Tetragonal Ta5CoSi2 from first principles

This crystal was modelled from V5RuSi2 (P-4m2; itself a constructed crystal) by replacing Ru by Co, then replacing V by Ta.

The geometry is from r2SCAN (our DFT code, 500 eV cutoff) under symmetry constraints. Values from the hybrid HSE06 (our DFT code), PBEsol (our DFT code) and the machine-learned potential PET-OMat-S follow a separate relaxation.

Computing times, on virtual CPUs of a shared AMD EPYC server
Method | k-points | One run
r2SCAN (our DFT code) | 9×9×9 | 96 s on 1 CPU
r2SCAN (VASP) | 9×9×9 | not given
PBEsol (our DFT code) | 9×9×9 | 56 s on 1 CPU
LAK (VASP) | 9×9×9 | not given
MS0 (VASP) | 9×9×9 | not given
M06-SX (VASP) | 8×8×8 | not given
HSE06 (our DFT code) | 7×7×7 | 82 s on 6 CPUs
PET-OMat-S | n/a | under 1 s on 1 CPU
One run is the wall time to compute the 8-atom cell from scratch, at fixed geometry with those k-points, plus any analysis of its bands, orbitals and charges, which differs between methods. M06-SX (VASP) takes its exact exchange from every second k-point along each axis.

The properties listed below are for a state with no moment on Co. HSE06 tends to make a metal's bands too wide and its moments too large, so a GGA is often nearer to measurement. The density of states is a broadened average over interpolated bands, and can be 20% or more from the value at the Fermi level itself.

Tetragonal, P-4m2 (No. 115), with a = 5.043 Å, c = 4.909 Å
Si 2g (1/2, 0, 0.247)
Ta 1a (0, 0, 0), 4k (0.250, 1/2, 0.250)
Co 1d (0, 0, 1/2)

Formation energy (eV/atom): r2SCAN gives −0.241, HSE06 gives −0.217, PBEsol gives −0.295, PET-OMat-S gives −0.230
Volume per atom (Å³): r2SCAN gives 15.61, HSE06 gives 15.61, PBEsol gives 15.39, PET-OMat-S gives 15.92
Bulk modulus (GPa): r2SCAN gives 213, HSE06 gives 213, PBEsol gives 215, PET-OMat-S gives 192
Density of states at E_F (states/eV per atom): r2SCAN gives 0.62, HSE06 gives 0.49, PBEsol gives 0.67
Shear modulus (GPa): r2SCAN gives 86, HSE06 gives 75, PBEsol gives 86, PET-OMat-S gives 82
Debye temperature from elasticity (K): r2SCAN gives 336, HSE06 gives 315, PBEsol gives 335, PET-OMat-S gives 330
Highest phonon at Γ (cm⁻¹): HSE06 gives 320, PBEsol gives 316, PET-OMat-S gives 302

It has no band gap in r2SCAN, and the states at the Fermi level are mainly Ta d. It has none in M06-SX or HSE06 either.

At 0 K, PBEsol finds no imaginary vibration at the zone centre.